Relaxed structures from a DFT study of an ordered monolayer of the carboxylic acid C7H5F9O2 (R-COOH → RCOO* + H*, R = 1H,1H,2H,2H-perfluorohexyl, H* on a surface anion) on bare Cu2O(111)

They can include metastable forms, forms that only their symmetry keeps from distorting, and reference structures, such as a clean host or a free molecule. Many lattices were held, and may come from another functional. Learned potentials proposed many of the starting structures, and made any amorphous part.

A slab (7 C, 16 Cu, 9 F, 5 H and 10 O atoms), relaxed in rev-vdW-DF2 with the first 12 atoms held:
47
Lattice="2.9912 -5.1809 0 2.9912 5.1809 0 0 0 36" pbc="T T F"
O 3.5 1.739 1
Cu 1.951 -2.578 1.627
Cu 3.378 0.077 1.687
Cu 2.124 2.662 1.716
O 3.496 -1.709 2.111
Cu 0.98 -0.497 2.224
O 2.842 -4.786 3.472
Cu 3.041 -1.505 3.914
Cu 1.334 1.229 4.211
Cu 4.325 1.218 4.158
Cu 2.772 3.872 4.253
O 2.842 2.11 4.836
O 2.775 -1.359 5.785
Cu 1.288 -0.492 6.535
Cu 2.775 -3.067 6.565
Cu 4.257 -0.498 6.552
Cu 2.783 2.094 6.671
O 5.763 0.371 7.259
O 2.755 2.097 8.511
Cu 1.34 -2.199 8.891
Cu 2.781 0.302 8.93
Cu 2.989 -4.925 9.11
Cu 4.235 -2.212 9.11
O 2.744 -1.351 9.791
H 2.299 -1.172 10.808
O 2.969 -4.882 10.961
O 1.647 -0.927 11.931
C 0.591 -0.219 11.96
H 2.521 -4.115 13.299
H 4.991 -0.607 13.295
C 5.893 0.033 13.293
F 2.654 1.055 13.973
H 1.335 -1.198 14.38
C 0.739 -0.286 14.535
C 1.682 0.83 14.934
F 3.993 -3.153 15.074
H 3.06 4.719 15.388
F 4.374 1.825 15.959
F 3.146 -0.616 16.107
C 2.406 0.527 16.285
C 3.352 1.628 16.849
F 2.663 2.798 16.993
F 1.449 0.278 17.236
F 4.674 0.142 18.207
C 4.005 1.316 18.236
F 1.89 -2.875 18.526
F 3.072 1.265 19.209

A slab (7 C, 16 Cu, 9 F, 5 H and 10 O atoms), relaxed in rev-vdW-DF2 with the first 12 atoms held:
47
Lattice="2.9912 -5.1809 0 2.9912 5.1809 0 0 0 36" pbc="T T F"
O 3.5 1.739 1
Cu 1.951 -2.578 1.627
Cu 3.378 0.077 1.687
Cu 2.124 2.662 1.716
O 3.496 -1.709 2.111
Cu 0.98 -0.497 2.224
O 2.842 -4.786 3.472
Cu 3.041 -1.505 3.914
Cu 1.334 1.229 4.211
Cu 4.325 1.218 4.158
Cu 2.772 3.872 4.253
O 2.842 2.11 4.836
O 2.765 -1.352 5.781
Cu 2.772 -3.071 6.538
Cu 1.281 -0.495 6.543
Cu 4.254 -0.503 6.548
Cu 2.792 2.063 6.671
O 5.759 0.37 7.256
O 2.748 2.064 8.512
Cu 1.303 -2.178 8.897
Cu 4.195 -2.186 8.917
Cu 2.757 -4.569 9.109
Cu 2.744 0.3 9.074
O 2.747 -1.405 9.778
H 2.699 -1.97 10.911
O 2.706 -4.585 10.974
O 2.62 -2.513 11.94
C 2.611 -3.803 11.968
H 1.479 -0.223 13.086
H 4.893 -0.186 13.222
C 5.498 0.728 13.327
C 0.924 0.361 13.839
H 5.008 1.415 14.03
H 1.496 1.272 14.077
F 3.269 3.45 14.769
F 2.986 -1.422 14.93
C 0.814 -0.49 15.089
C 2.178 -0.732 15.806
F 2.947 -5.086 15.994
F 2.753 0.487 16.043
F 1.599 -2.757 16.916
F 4.384 -2.359 17.056
C 2.126 -1.52 17.154
C 3.504 -1.727 17.866
F 1.323 -0.857 18.036
F 4.028 -0.545 18.251
F 3.306 -2.492 18.963

A slab (7 C, 16 Cu, 9 F, 5 H and 10 O atoms), relaxed in rev-vdW-DF2 with the first 12 atoms held:
47
Lattice="2.9912 -5.1809 0 2.9912 5.1809 0 0 0 36" pbc="T T F"
O 3.5 1.739 1
Cu 1.951 -2.578 1.627
Cu 3.378 0.077 1.687
Cu 2.124 2.662 1.716
O 3.496 -1.709 2.111
Cu 0.98 -0.497 2.224
O 2.842 -4.786 3.472
Cu 3.041 -1.505 3.914
Cu 1.334 1.229 4.211
Cu 4.325 1.218 4.158
Cu 2.772 3.872 4.253
O 2.842 2.11 4.836
O 2.765 -1.36 5.783
Cu 2.78 -3.081 6.544
Cu 1.281 -0.501 6.547
Cu 4.26 -0.513 6.552
Cu 2.818 2.058 6.671
O 5.761 0.362 7.272
O 2.79 2.046 8.511
Cu 4.23 -2.183 8.844
Cu 1.337 -2.213 8.933
Cu 2.814 -4.615 9.135
Cu 2.802 0.282 9.061
O 2.792 -1.423 9.751
H 2.949 -2.008 10.889
O 2.996 -4.632 11.003
C 3.277 -3.813 11.929
O 3.18 -2.526 11.881
H 3.645 3.887 12.792
H 1.959 0.873 13.082
C 0.86 0.842 13.22
C 0.43 -0.579 13.599
H 5.332 -0.621 13.81
H 3.619 -3.623 14.018
F 2.546 -1.102 14.554
F 4.013 1.838 14.57
C 1.195 -0.992 14.844
C 3.736 2.839 15.48
F 2.381 2.876 15.663
F 1.072 -0.019 15.815
F 2.765 -2.802 16.656
F 4.086 0.087 16.655
C 4.407 2.47 16.846
C 3.934 1.131 17.502
F 1.161 -1.728 17.758
F 2.64 1.213 17.875
F 4.689 0.905 18.601

A slab (16 Cu and 8 O atoms), relaxed in rev-vdW-DF2 with the first 12 atoms held:
24
Lattice="2.9912 -5.1809 0 2.9912 5.1809 0 0 0 36" pbc="T T F"
O 3.5 1.739 1
Cu 1.951 -2.578 1.627
Cu 3.378 0.077 1.687
Cu 2.124 2.662 1.716
O 3.496 -1.709 2.111
Cu 0.98 -0.497 2.224
O 2.842 -4.786 3.472
Cu 3.041 -1.505 3.914
Cu 1.334 1.229 4.211
Cu 4.325 1.218 4.158
Cu 2.772 3.872 4.253
O 2.842 2.11 4.836
O 2.802 -1.322 5.766
Cu 2.789 -3.08 6.404
Cu 4.295 -0.464 6.495
Cu 1.309 -0.441 6.451
Cu 3 2.232 6.697
O 2.802 -4.792 7.191
O 3.338 2.465 8.537
Cu 0.778 1.208 8.614
Cu 1.951 -1.895 9.031
Cu 4.79 -1.847 9.104
Cu 3.229 0.682 9.055
O 3.343 -0.985 9.776

A slab (14 C, 48 Cu, 18 F, 10 H and 28 O atoms), relaxed in rev-vdW-DF2 with the first 36 atoms held:
118
Lattice="-2.9912 15.5427 0 -5.9824 0 0 0 0 36" pbc="T T F"
O -2.482 1.739 1
O -5.474 6.92 1
O -2.482 12.101 1
Cu -1.04 2.603 1.627
Cu -4.031 7.784 1.627
Cu -7.022 12.965 1.627
Cu -2.604 0.077 1.687
Cu -3.858 2.662 1.716
Cu -5.595 5.258 1.687
Cu -6.849 7.843 1.716
Cu -2.604 10.439 1.687
Cu -3.858 13.024 1.716
O -5.477 3.472 2.111
O -2.486 8.653 2.111
O -5.477 13.834 2.111
Cu -2.011 4.684 2.224
Cu -5.002 9.865 2.224
Cu -7.993 15.046 2.224
O -0.15 0.395 3.472
O -3.141 5.576 3.472
O -6.132 10.757 3.472
Cu -5.933 3.676 3.914
Cu -2.941 8.857 3.914
Cu -5.933 14.038 3.914
Cu -4.649 1.229 4.211
Cu -1.657 1.218 4.158
Cu -4.649 6.399 4.158
Cu -1.658 6.41 4.211
Cu -7.64 11.579 4.158
Cu -4.649 11.591 4.211
Cu -3.211 3.872 4.253
Cu -6.202 9.053 4.253
Cu -3.211 14.234 4.253
O -3.14 2.11 4.836
O -6.132 7.291 4.836
O -3.14 12.472 4.836
O -6.191 3.854 5.783
O -3.252 8.975 5.775
O -6.148 14.242 5.772
Cu -6.229 12.451 6.318
Cu -6.145 2.144 6.548
Cu -7.765 9.864 6.515
Cu -4.737 9.858 6.476
Cu -7.629 15.111 6.515
Cu -4.651 15.082 6.542
Cu -4.694 4.684 6.553
Cu -1.685 4.699 6.569
Cu -3.226 7.28 6.581
Cu -3.077 2.078 6.685
Cu -6.204 7.276 6.673
Cu -3.02 12.607 6.687
O -6.243 10.726 7.131
O -0.154 0.415 7.248
O -3.196 5.544 7.296
O -3.016 2.068 8.535
O -6.275 7.32 8.522
O -2.75 12.755 8.519
Cu -5.482 11.719 8.569
Cu -6.184 5.498 8.848
Cu -4.703 8.243 8.833
Cu -1.867 8.228 8.82
Cu -3.067 10.993 8.925
Cu -4.571 2.959 8.99
Cu -2.878 0.306 9.131
Cu -5.97 0.476 9.107
Cu -1.523 2.973 9.131
Cu -3.364 5.541 9.154
Cu -7.143 13.46 9.196
Cu -4.231 13.515 9.452
O -3.274 9.233 9.592
O -6.008 3.873 9.776
O -5.78 14.289 10.074
H -3.26 9.172 10.573
H -5.726 4.218 10.75
O -5.568 0.515 10.928
O -3.324 5.708 11.001
O -2.94 13.837 11.226
F -5.049 10.548 11.562
C -8.471 14.951 11.599
O -5.23 4.855 11.929
F -6.489 8.285 11.862
F -7.797 10.698 11.891
C -4.114 5.449 11.983
H -2.969 0.44 12.12
F -3.242 8.44 12.293
H -1.626 6.182 12.596
F -5.774 12.339 12.6
C -5.607 11.012 12.715
H -4.17 1.581 12.782
C -3.695 0.6 12.936
C -7 10.337 12.949
C -7.741 15.034 12.926
C -6.985 8.777 13.05
H -7.291 14.052 13.117
C -2.362 8.063 13.322
F -0.989 1.687 13.395
C -3.645 5.894 13.364
C -2.263 6.559 13.41
F -4.765 10.761 13.737
H -8.492 15.202 13.715
H -4.427 6.546 13.786
H -3.645 4.998 14
F -2.644 2.985 14.083
F -6.125 8.417 14.055
F -7.517 10.865 14.091
C -2.93 0.62 14.237
C -1.952 1.827 14.36
H -1.755 6.339 14.36
F -5.163 15.01 14.38
F -2.9 8.583 14.475
F -5.321 3.207 14.854
F -3.789 0.663 15.32
C -1.254 2.029 15.742
F -0.958 4.418 15.711
C -6.259 3.247 15.824
F -0.541 0.909 16.047
F -2.197 2.235 16.709
F -5.642 3.234 17.024

A slab (48 Cu and 24 O atoms), relaxed in rev-vdW-DF2 with the first 36 atoms held:
72
Lattice="-2.9912 15.5427 0 -5.9824 0 0 0 0 36" pbc="T T F"
O -2.482 1.739 1
O -5.474 6.92 1
O -2.482 12.101 1
Cu -1.04 2.603 1.627
Cu -4.031 7.784 1.627
Cu -7.022 12.965 1.627
Cu -2.604 0.077 1.687
Cu -3.858 2.662 1.716
Cu -5.595 5.258 1.687
Cu -6.849 7.843 1.716
Cu -2.604 10.439 1.687
Cu -3.858 13.024 1.716
O -5.477 3.472 2.111
O -2.486 8.653 2.111
O -5.477 13.833 2.111
Cu -2.011 4.684 2.224
Cu -5.002 9.865 2.224
Cu -7.993 15.045 2.224
O -0.15 0.395 3.472
O -3.141 5.576 3.472
O -6.132 10.757 3.472
Cu -5.932 3.676 3.914
Cu -2.941 8.857 3.914
Cu -5.932 14.038 3.914
Cu -4.649 1.229 4.211
Cu -1.657 1.218 4.158
Cu -4.648 6.399 4.158
Cu -1.658 6.41 4.211
Cu -7.64 11.579 4.158
Cu -4.649 11.591 4.211
Cu -3.211 3.872 4.253
Cu -6.202 9.053 4.253
Cu -3.211 14.234 4.253
O -3.14 2.11 4.836
O -6.132 7.291 4.836
O -3.14 12.472 4.836
O -6.242 3.787 5.761
O -3.244 8.965 5.763
O -6.232 14.152 5.762
Cu -4.729 4.643 6.446
Cu -1.758 4.711 6.391
Cu -7.712 9.826 6.437
Cu -4.741 9.885 6.399
Cu -4.716 15.005 6.447
Cu -7.731 15.072 6.395
Cu -6.216 2.072 6.504
Cu -3.222 7.25 6.506
Cu -6.21 12.438 6.503
Cu -3.182 1.853 6.692
Cu -6.196 7.042 6.693
Cu -3.193 12.218 6.692
O -0.258 0.345 7.194
O -3.262 5.523 7.193
O -6.243 10.709 7.185
O -3.199 1.422 8.529
O -6.226 6.612 8.53
O -3.215 11.79 8.529
Cu -2.974 4.267 8.6
Cu -6.029 9.443 8.593
Cu -2.989 14.627 8.601
Cu -4.687 2.413 9.04
Cu -6.304 4.811 9.022
Cu -1.735 7.594 9.05
Cu -3.316 9.991 9.021
Cu -4.704 12.776 9.046
Cu -6.295 15.166 9.024
Cu -1.673 2.317 9.102
Cu -4.702 7.507 9.104
Cu -7.671 12.679 9.106
O -6.186 3.15 9.763
O -3.233 8.333 9.773
O -6.204 13.508 9.775

A slab (14 C, 48 Cu, 18 F, 10 H and 28 O atoms), relaxed in rev-vdW-DF2 with the first 36 atoms held:
118
Lattice="-2.9912 15.5427 0 -5.9824 0 0 0 0 36" pbc="T T F"
O -2.482 1.739 1
O -5.474 6.92 1
O -2.482 12.101 1
Cu -1.04 2.603 1.627
Cu -4.031 7.784 1.627
Cu -7.022 12.965 1.627
Cu -2.604 0.077 1.687
Cu -3.858 2.662 1.716
Cu -5.595 5.258 1.687
Cu -6.849 7.843 1.716
Cu -2.604 10.439 1.687
Cu -3.858 13.024 1.716
O -5.477 3.472 2.111
O -2.486 8.653 2.111
O -5.477 13.834 2.111
Cu -2.011 4.684 2.224
Cu -5.002 9.865 2.224
Cu -7.993 15.046 2.224
O -0.15 0.395 3.472
O -3.141 5.576 3.472
O -6.132 10.757 3.472
Cu -5.933 3.676 3.914
Cu -2.941 8.857 3.914
Cu -5.933 14.038 3.914
Cu -4.649 1.229 4.211
Cu -1.657 1.218 4.158
Cu -4.649 6.399 4.158
Cu -1.658 6.41 4.211
Cu -7.64 11.579 4.158
Cu -4.649 11.591 4.211
Cu -3.211 3.872 4.253
Cu -6.202 9.053 4.253
Cu -3.211 14.234 4.253
O -3.14 2.11 4.836
O -6.132 7.291 4.836
O -3.14 12.472 4.836
O -6.203 3.821 5.785
O -3.237 8.979 5.77
O -6.184 14.239 5.778
Cu -4.742 9.882 6.413
Cu -4.72 4.69 6.546
Cu -1.702 4.691 6.527
Cu -7.723 9.844 6.485
Cu -6.176 12.507 6.471
Cu -4.684 15.068 6.529
Cu -6.204 2.117 6.574
Cu -3.189 7.279 6.559
Cu -7.667 15.08 6.555
Cu -3.25 2.077 6.676
Cu -6.088 7.335 6.678
Cu -3.029 12.433 6.679
O -6.24 10.77 7.122
O -0.205 0.376 7.285
O -3.203 5.539 7.259
O -3.346 2.042 8.524
O -6.011 7.402 8.521
O -2.883 12.412 8.529
Cu -5.429 10.708 8.848
Cu -3.156 0.24 8.907
Cu -1.773 2.967 8.874
Cu -6.14 5.588 8.866
Cu -4.848 2.982 9.04
Cu -1.592 8.273 9.008
Cu -4.488 13.191 9.011
Cu -0.348 0.303 9.139
Cu -3.025 5.432 9.111
Cu -4.487 8.305 9.079
Cu -7.34 13.264 9.112
Cu -2.995 10.674 9.153
O -6.333 3.9 9.666
O -5.876 14.155 9.781
O -3.013 9.018 9.863
H -6.677 4.13 10.694
H -5.482 14.5 10.919
O -0.252 0.278 10.999
O -3.034 5.527 10.959
O -1.204 4.513 11.881
C -2.253 5.235 11.929
F -6.778 7.664 11.86
F -4.941 9.653 11.984
O -5.056 14.82 11.965
C -3.915 15.411 11.996
F -6.841 10.742 12.342
H -6.086 2.246 12.897
F -2.483 8.649 12.925
C -5.779 10.125 12.948
F -4.377 12.042 12.858
C -7.293 7.96 13.117
H -3.587 6.359 13.183
C -2.643 5.806 13.281
H -8.228 15.37 13.303
C -0.317 0.114 13.359
C -0.438 1.603 13.727
C -4.999 11.225 13.743
C -6.284 8.926 13.81
H -6.581 6.136 13.948
C -1.548 6.686 13.9
H -1.483 1.862 13.954
H -2.805 4.958 13.963
H -3.816 15.031 14.104
F -5.185 8.194 14.193
F -5.192 4.215 14.44
F -4.063 10.678 14.55
F -5.841 11.97 14.493
F -4.225 1.721 14.632
C -5.563 1.927 14.932
H -1.834 6.967 14.926
F -6.877 9.422 14.945
C -5.71 3.4 15.417
F -1.065 3.684 15.543
F -5.866 1.106 16
F -4.035 5.889 16.231
F -3.754 3.256 16.796
C -5.025 3.758 16.775
F -6.12 5.896 16.934
C -4.915 5.291 17.07
F -5.74 3.201 17.792
F -4.481 5.465 18.335

A slab (14 C, 48 Cu, 18 F, 10 H and 28 O atoms), relaxed in rev-vdW-DF2 with the first 36 atoms held:
118
Lattice="8.9736 5.1809 0 0 10.3618 0 0 0 36" pbc="T T F"
O 0.509 6.92 1
O 6.491 6.92 1
O 3.5 12.101 1
Cu 1.951 7.784 1.627
Cu 7.934 7.784 1.627
Cu 4.942 12.965 1.627
Cu 2.124 2.662 1.716
Cu 0.387 5.258 1.687
Cu 6.369 5.258 1.687
Cu 5.116 7.843 1.716
Cu 3.378 10.439 1.687
Cu 8.107 13.024 1.716
O 0.505 3.472 2.111
O 3.496 8.653 2.111
O 6.487 13.834 2.111
Cu 3.972 4.684 2.224
Cu 0.98 9.865 2.224
Cu 6.963 9.865 2.224
O 2.842 5.576 3.472
O 8.824 5.576 3.472
O 5.833 10.757 3.472
Cu 0.05 3.676 3.914
Cu 6.032 3.676 3.914
Cu 3.041 8.857 3.914
Cu 1.334 1.229 4.211
Cu 1.334 6.399 4.158
Cu 4.325 6.41 4.211
Cu 7.316 6.399 4.158
Cu 4.325 11.579 4.158
Cu 7.316 11.591 4.211
Cu 2.772 3.872 4.253
Cu 5.763 9.053 4.253
Cu 8.754 14.234 4.253
O 2.842 2.11 4.836
O 5.833 7.291 4.836
O 8.824 12.472 4.836
O 5.787 3.776 5.785
O 2.702 9.05 5.766
O 8.738 9.03 5.775
Cu 1.305 4.722 6.401
Cu 4.317 4.666 6.492
Cu 2.78 7.332 6.492
Cu 1.225 9.907 6.536
Cu 4.21 9.872 6.507
Cu 7.243 9.869 6.525
Cu 7.236 4.657 6.583
Cu 8.709 7.322 6.551
Cu 5.774 12.441 6.559
Cu 2.626 2.085 6.669
Cu 5.808 7.273 6.676
Cu 8.785 12.442 6.689
O 2.835 5.58 7.118
O 5.721 10.704 7.234
O 8.704 5.589 7.273
O 2.394 2.063 8.508
O 5.76 7.256 8.52
O 8.735 12.473 8.543
Cu 2.071 5.374 8.844
Cu 5.704 5.464 8.941
Cu 2.565 10.622 8.944
Cu 3.931 2.951 8.977
Cu 4.19 8.131 8.96
Cu 7.182 13.416 8.994
Cu 0.974 3.088 9.145
Cu 8.603 5.465 9.126
Cu 1.347 8.051 9.14
Cu 7.223 8.239 9.111
Cu 5.454 10.605 9.067
Cu 8.645 10.745 9.205
O 5.485 3.734 9.651
O 2.794 8.989 9.823
O 8.563 9.11 9.985
H 5.644 3.693 10.624
O 5.403 10.821 10.907
O 8.701 5.416 10.977
H 3.285 9.361 10.994
O 7.576 13.833 11.339
F 2.267 4.749 11.613
C 8.272 14.807 11.719
F 2.994 2.271 11.94
C 4.73 10.522 11.931
O 3.699 9.743 11.981
F 4.7 3.522 12.638
F 0.939 6.935 12.659
F 8.885 10.202 12.949
C 2.322 5.043 12.951
H 6.062 11.774 13.018
C 3.622 2.759 13.073
F 3.327 5.938 13.149
F 6.177 6.126 13.127
H 0.858 9.577 13.15
H 8.7 6.702 13.17
C 5.183 11.149 13.234
C 8.736 14.89 13.169
C 0.981 5.751 13.313
H 8.307 14.054 13.737
C 2.636 3.742 13.766
C 8.443 5.872 13.845
H 5.494 10.34 13.909
C 4.091 11.969 13.938
F 1.465 3.067 14.007
C 6.989 6.019 14.241
H 3.215 11.344 14.172
F 4.625 8.085 14.385
F 7.248 8.366 14.494
F 0.922 5.991 14.649
H 0.071 0.793 14.761
F 6.553 4.911 14.95
H 4.487 12.377 14.881
F 3.159 4.114 14.974
C 6.732 7.268 15.137
C 5.247 7.592 15.497
F 4.598 6.464 15.903
F 7.426 7.1 16.311
F 5.805 9.764 16.385
C 5.064 8.653 16.633
F 3.76 9.019 16.679
F 5.412 8.156 17.834

A slab (48 Cu and 24 O atoms), relaxed in rev-vdW-DF2 with the first 36 atoms held:
72
Lattice="8.9736 5.1809 0 0 10.3618 0 0 0 36" pbc="T T F"
O 0.509 6.92 1
O 6.491 6.92 1
O 3.5 12.101 1
Cu 1.951 7.784 1.627
Cu 7.934 7.784 1.627
Cu 4.942 12.965 1.627
Cu 2.124 2.662 1.716
Cu 0.387 5.258 1.687
Cu 6.369 5.258 1.687
Cu 5.116 7.843 1.716
Cu 3.378 10.439 1.687
Cu 8.107 13.024 1.716
O 0.505 3.472 2.111
O 3.496 8.653 2.111
O 6.487 13.833 2.111
Cu 3.971 4.684 2.224
Cu 0.98 9.865 2.224
Cu 6.963 9.865 2.224
O 2.842 5.576 3.472
O 8.824 5.576 3.472
O 5.833 10.757 3.472
Cu 0.05 3.676 3.914
Cu 6.032 3.676 3.914
Cu 3.041 8.857 3.914
Cu 1.334 1.229 4.211
Cu 1.334 6.399 4.158
Cu 4.325 6.41 4.211
Cu 7.316 6.399 4.158
Cu 4.325 11.579 4.158
Cu 7.316 11.591 4.211
Cu 2.772 3.872 4.253
Cu 5.763 9.053 4.253
Cu 8.754 14.234 4.253
O 2.842 2.11 4.836
O 5.833 7.291 4.836
O 8.824 12.472 4.836
O 5.741 3.775 5.764
O 2.748 8.953 5.763
O 8.727 8.955 5.762
Cu 1.271 4.657 6.412
Cu 4.243 4.677 6.414
Cu 7.258 4.658 6.414
Cu 4.263 9.836 6.417
Cu 1.252 9.855 6.418
Cu 7.23 9.86 6.412
Cu 2.763 7.235 6.499
Cu 8.744 7.237 6.498
Cu 5.756 12.419 6.5
Cu 2.794 1.837 6.693
Cu 5.788 7.017 6.694
Cu 8.775 12.196 6.693
O 2.752 5.509 7.191
O 8.738 5.512 7.194
O 5.741 10.694 7.194
Cu 2.774 4.145 8.525
O 5.754 6.523 8.52
Cu 5.78 9.329 8.53
O 2.76 11.709 8.521
O 8.739 11.705 8.52
Cu 8.729 14.513 8.534
Cu 5.756 4.722 9.014
Cu 2.759 9.908 9.01
Cu 8.729 9.905 9.013
Cu 1.255 2.285 9.077
Cu 1.272 7.464 9.073
Cu 4.249 7.466 9.069
Cu 7.261 7.454 9.083
Cu 4.268 12.64 9.083
Cu 7.234 12.64 9.079
O 2.761 8.248 9.758
O 8.743 8.247 9.769
O 5.752 13.427 9.772

A slab (48 Cu and 24 O atoms), relaxed in rev-vdW-DF2 with the first 36 atoms held:
72
Lattice="-2.9912 15.5427 0 -5.9824 0 0 0 0 36" pbc="T T F"
O -2.482 1.739 1
O -5.474 6.92 1
O -2.482 12.101 1
Cu -1.04 2.603 1.627
Cu -4.031 7.784 1.627
Cu -7.022 12.965 1.627
Cu -2.604 0.077 1.687
Cu -3.858 2.662 1.716
Cu -5.595 5.258 1.687
Cu -6.849 7.843 1.716
Cu -2.604 10.439 1.687
Cu -3.858 13.024 1.716
O -5.477 3.472 2.111
O -2.486 8.653 2.111
O -5.477 13.834 2.111
Cu -2.011 4.684 2.224
Cu -5.002 9.865 2.224
Cu -7.993 15.046 2.224
O -0.15 0.395 3.472
O -3.141 5.576 3.472
O -6.132 10.757 3.472
Cu -5.933 3.676 3.914
Cu -2.941 8.857 3.914
Cu -5.933 14.038 3.914
Cu -4.649 1.229 4.211
Cu -1.657 1.218 4.158
Cu -4.649 6.399 4.158
Cu -1.658 6.41 4.211
Cu -7.64 11.579 4.158
Cu -4.649 11.591 4.211
Cu -3.211 3.872 4.253
Cu -6.202 9.053 4.253
Cu -3.211 14.234 4.253
O -3.14 2.11 4.836
O -6.132 7.291 4.836
O -3.14 12.472 4.836
O -6.214 3.798 5.766
O -3.274 8.968 5.76
O -6.194 14.162 5.769
Cu -1.737 4.716 6.386
Cu -4.778 9.893 6.388
Cu -4.665 15.067 6.378
Cu -6.185 2.084 6.509
Cu -4.7 4.642 6.465
Cu -3.222 7.256 6.511
Cu -7.754 9.829 6.453
Cu -6.221 12.447 6.506
Cu -7.683 15.031 6.466
Cu -3.109 1.886 6.692
Cu -6.152 7.06 6.692
Cu -3.277 12.24 6.688
O -0.18 0.357 7.195
O -3.233 5.529 7.202
O -6.287 10.716 7.18
O -3.052 1.54 8.541
O -6.151 6.695 8.541
O -3.389 11.891 8.536
Cu -5.937 9.552 8.647
Cu -2.795 4.409 8.686
Cu -3.591 14.766 8.674
Cu -1.666 7.681 9.039
Cu -3.353 10.091 9.032
Cu -7.877 12.887 9.036
Cu -6.136 15.287 9.042
Cu -1.52 2.416 9.121
Cu -4.538 2.535 9.055
Cu -6.198 4.903 9.06
Cu -4.624 7.593 9.104
Cu -4.914 12.792 9.099
O -6.038 3.246 9.8
O -3.154 8.432 9.764
O -6.384 13.631 9.762

A slab (7 C, 32 Cu, 9 F, 5 H and 18 O atoms), relaxed in rev-vdW-DF2 with the first 24 atoms held:
71
Lattice="0 10.3618 0 -5.9824 0 0 0 0 36" pbc="T T F"
O -2.482 1.739 1
O -5.474 6.92 1
Cu -1.04 2.603 1.627
Cu -4.031 7.784 1.627
Cu -2.604 0.077 1.687
Cu -3.858 2.662 1.716
Cu -5.595 5.258 1.687
Cu -0.867 7.843 1.716
O -5.477 3.472 2.111
O -2.486 8.653 2.111
Cu -2.011 4.684 2.224
Cu -5.002 9.865 2.224
O -0.15 0.395 3.472
O -3.141 5.576 3.472
Cu -5.933 3.676 3.914
Cu -2.941 8.857 3.914
Cu -4.649 1.229 4.211
Cu -1.657 1.218 4.158
Cu -4.649 6.399 4.158
Cu -1.658 6.41 4.211
Cu -3.211 3.872 4.253
Cu -0.219 9.053 4.253
O -3.14 2.11 4.836
O -0.149 7.291 4.836
O -0.182 3.805 5.777
O -3.315 9.066 5.758
Cu -4.649 4.684 6.43
Cu -3.243 7.328 6.433
Cu -1.65 4.694 6.497
Cu -4.808 9.91 6.507
Cu -1.844 9.917 6.546
Cu -0.246 2.11 6.566
Cu -3.184 2.187 6.682
Cu -0.398 7.301 6.682
O -3.153 5.591 7.105
O -0.326 0.375 7.27
O -3.23 2.288 8.528
O -0.713 7.359 8.53
Cu -4.035 5.953 8.747
Cu -3.402 0.456 8.838
Cu -1.641 3.125 8.999
Cu -4.761 3.247 9.008
Cu -5.125 8.221 9.028
Cu -2.285 8.197 9.047
Cu -0.216 0.47 9.12
Cu -0.434 5.625 9.126
O -3.697 9.185 9.709
O -0.247 3.964 9.826
H -4.041 9.672 10.925
O -0.224 0.647 10.973
F -2.797 5.494 11.575
C -5.403 0.462 11.93
O -4.305 10.142 11.894
F -3.696 2.88 11.955
H -0.312 2.98 12.262
F -5.291 5.284 12.363
F -1.91 7.611 12.801
C -3.005 5.497 12.927
C -4.36 3.227 13.122
F -4.087 7.628 13.12
C -5.755 1.103 13.249
C -5.755 2.639 13.16
C -4.36 4.784 13.229
C -2.94 6.981 13.417
H -0.799 0.789 13.495
F -1.979 4.823 13.526
H -5.078 0.745 14.036
H -0.28 3.055 14.043
F -3.589 2.743 14.167
F -4.743 5.115 14.509
F -2.737 7.038 14.751

A slab (7 C, 32 Cu, 9 F, 5 H and 18 O atoms), relaxed in rev-vdW-DF2 with the first 24 atoms held:
71
Lattice="0 10.3618 0 -5.9824 0 0 0 0 36" pbc="T T F"
O -2.482 1.739 1
O -5.474 6.92 1
Cu -1.04 2.603 1.627
Cu -4.031 7.784 1.627
Cu -2.604 0.077 1.687
Cu -3.858 2.662 1.716
Cu -5.595 5.258 1.687
Cu -0.867 7.843 1.716
O -5.477 3.472 2.111
O -2.486 8.653 2.111
Cu -2.011 4.684 2.224
Cu -5.002 9.865 2.224
O -0.15 0.395 3.472
O -3.141 5.576 3.472
Cu -5.933 3.676 3.914
Cu -2.941 8.857 3.914
Cu -4.649 1.229 4.211
Cu -1.657 1.218 4.158
Cu -4.649 6.399 4.158
Cu -1.658 6.41 4.211
Cu -3.211 3.872 4.253
Cu -0.219 9.053 4.253
O -3.14 2.11 4.836
O -0.149 7.291 4.836
O -0.196 3.859 5.776
O -3.248 8.975 5.774
Cu -4.751 9.899 6.414
Cu -0.233 2.143 6.508
Cu -4.682 4.688 6.545
Cu -1.683 4.698 6.529
Cu -3.181 7.27 6.545
Cu -1.753 9.85 6.475
Cu -3.232 1.996 6.683
Cu -0.078 7.277 6.682
O -0.279 0.404 7.15
O -3.178 5.539 7.268
O -3.281 1.897 8.54
O -5.955 7.239 8.533
Cu -0.109 5.414 8.842
Cu -1.744 2.859 8.916
Cu -5.686 10.176 8.872
Cu -3.177 0.144 9.146
Cu -4.803 2.792 9.076
Cu -2.916 5.42 9.107
Cu -4.416 8.079 9.149
Cu -1.492 8.166 9.079
O -0.29 3.741 9.678
O -2.957 8.866 9.905
H -0.614 4.084 10.746
O -2.881 5.498 10.956
F -5.621 10.335 11.818
O -0.999 4.561 11.851
C -2.078 5.236 11.914
F -0.51 7.698 12.062
H -3.114 7.697 12.37
F -2.153 10.034 12.516
F -4.791 2.049 13.169
C -1.188 7.981 13.241
C -5.876 10.294 13.165
F -1.006 2.053 13.3
C -2.487 5.801 13.261
C -2.559 7.338 13.251
C -1.237 9.533 13.398
H -3.501 5.425 13.475
C -5.867 1.407 13.685
F -4.848 9.637 13.779
H -1.805 5.435 14.04
H -3.085 7.691 14.152
F -0.402 7.487 14.268
F -1.672 9.811 14.673
F -5.778 1.444 15.032
